Relaxed point defects in MgHf2Li2N4 (P63/mmc)

Each is one defect in a periodic cell, named by the atoms that it adds and removes. Nearby atoms may have rearranged, and its site needn't be the most stable one. Unless it was free, the lattice is the bulk crystal's, which may come from another functional.

One N vacancy (Hf36Li36Mg18N71), relaxed in r2SCAN:
161
Lattice="-9.619 0 0 4.8095 -8.3303 0 0 0 21.3579" pbc="T T T"
Li -1.582 -6.496 0.62
Li 1.582 -6.496 0.62
Li -6.409 -3.676 0.62
Li -3.21 -3.676 0.62
Li 0 -3.702 0.636
Li -7.991 -0.935 0.62
Li -4.809 -0.926 0.645
Li -1.628 -0.935 0.62
Li -4.809 -6.479 0.651
N -3.217 -7.398 1.526
N 0 -7.406 1.516
N 3.217 -7.398 1.526
N -4.809 -4.64 1.526
N -1.614 -4.634 1.506
N 1.614 -4.634 1.506
N -6.412 -1.851 1.516
N -3.207 -1.851 1.516
N 0 -1.839 1.506
Hf -3.148 -5.52 2.662
Hf 3.148 -5.52 2.662
Hf -4.809 -2.774 2.737
Hf 0 -0.067 2.662
Hf -6.41 -0.001 2.737
Hf -3.208 -0.001 2.737
Hf 0 -5.562 2.755
Hf -8.008 -2.772 2.755
Hf -1.611 -2.772 2.755
N -1.615 -6.469 3.923
N 1.615 -6.469 3.923
N -6.415 -3.717 3.923
N -3.204 -3.717 3.923
N 0 -3.702 3.925
N -8.03 -0.921 3.923
N -4.809 -0.926 3.936
N -1.589 -0.921 3.923
Mg -1.616 -4.636 5.35
Mg 1.616 -4.636 5.35
Mg 0 -1.836 5.35
Mg -3.162 -7.43 5.388
Mg 0 -7.411 5.368
Mg 3.162 -7.43 5.388
Mg -4.809 -4.577 5.388
Mg -6.408 -1.848 5.368
Mg -3.211 -1.848 5.368
N -4.809 -6.479 6.678
N -1.6 -6.485 6.748
N 1.6 -6.485 6.748
N -6.41 -3.696 6.748
N -3.209 -3.696 6.748
N -8.009 -0.926 6.748
N -1.61 -0.926 6.748
N 0 -3.702 6.75
N -4.809 -0.926 6.759
Hf 0 -5.553 7.949
Hf -1.603 -2.777 7.949
Hf 1.603 -2.777 7.949
Hf -3.203 -5.551 7.953
Hf 3.203 -5.551 7.953
Hf -4.809 -2.773 7.967
Hf -6.409 -0.002 7.967
Hf -3.21 -0.002 7.967
Hf 0 -0.004 7.953
N -3.213 -7.401 9.161
N 0 -7.404 9.175
N 3.213 -7.401 9.161
N -4.809 -4.635 9.161
N -1.608 -4.631 9.161
N 1.608 -4.631 9.161
N -6.413 -1.851 9.175
N -3.206 -1.851 9.175
N 0 -1.845 9.161
Li -4.809 -6.479 10.037
Li -1.605 -6.476 10.043
Li 1.605 -6.476 10.043
Li -6.415 -3.705 10.043
Li -3.204 -3.705 10.043
Li 0 -3.702 10.038
Li -8.019 -0.926 10.043
Li -1.6 -0.926 10.043
Li -4.809 -0.926 10.054
Li -3.208 -7.404 11.323
Li 0 -7.403 11.323
Li 3.208 -7.404 11.323
Li -4.809 -4.63 11.323
Li -1.603 -4.628 11.324
Li 1.603 -4.628 11.324
Li -6.414 -1.852 11.323
Li -3.205 -1.852 11.323
Li 0 -1.852 11.324
N -4.809 -6.479 12.193
N -1.604 -6.479 12.192
N 1.604 -6.479 12.192
N -6.413 -3.703 12.192
N -3.206 -3.703 12.192
N 0 -3.702 12.19
N -8.016 -0.925 12.192
N -4.809 -0.926 12.194
N -1.603 -0.925 12.192
Hf -3.206 -5.554 13.408
Hf 0 -5.554 13.408
Hf 3.206 -5.554 13.408
Hf -4.809 -2.777 13.407
Hf -1.603 -2.777 13.408
Hf 1.603 -2.777 13.408
Hf -6.413 0 13.407
Hf -3.206 0 13.407
Hf 0 0 13.408
N -3.206 -7.405 14.606
N 0 -7.404 14.605
N 3.206 -7.405 14.606
N -4.809 -4.628 14.606
N -1.603 -4.628 14.607
N 1.603 -4.628 14.607
N -6.413 -1.851 14.605
N -3.206 -1.851 14.605
N 0 -1.851 14.607
Mg -4.809 -6.479 16.012
Mg -1.602 -6.479 16.013
Mg 1.602 -6.479 16.013
Mg -6.413 -3.702 16.013
Mg -3.206 -3.702 16.013
Mg 0 -3.702 16.015
Mg -8.016 -0.926 16.013
Mg -4.809 -0.926 16.012
Mg -1.603 -0.926 16.013
N -3.207 -7.404 17.43
N 0 -7.403 17.43
N 3.207 -7.404 17.43
N -4.809 -4.629 17.43
N -1.603 -4.628 17.433
N 1.603 -4.628 17.433
N -6.414 -1.852 17.43
N -3.205 -1.852 17.43
N 0 -1.852 17.433
Hf -3.207 -5.554 18.622
Hf 0 -5.554 18.626
Hf 3.207 -5.554 18.622
Hf -4.809 -2.777 18.621
Hf -1.603 -2.777 18.626
Hf 1.603 -2.777 18.626
Hf -6.413 0 18.621
Hf -3.206 0 18.621
Hf 0 0 18.622
N -4.809 -6.479 19.844
N -1.604 -6.481 19.846
N 1.604 -6.481 19.846
N -6.411 -3.702 19.846
N -3.208 -3.702 19.846
N -8.014 -0.924 19.846
N -4.809 -0.926 19.84
N -1.605 -0.924 19.846
N 0 -3.702 19.85
Li -3.214 -7.4 20.705
Li 0 -7.417 20.699
Li 3.214 -7.4 20.705
Li -4.809 -4.637 20.705
Li -1.609 -4.631 20.704
Li 1.609 -4.631 20.704
Li -6.402 -1.845 20.699
Li -3.217 -1.845 20.699
Li 0 -1.845 20.704
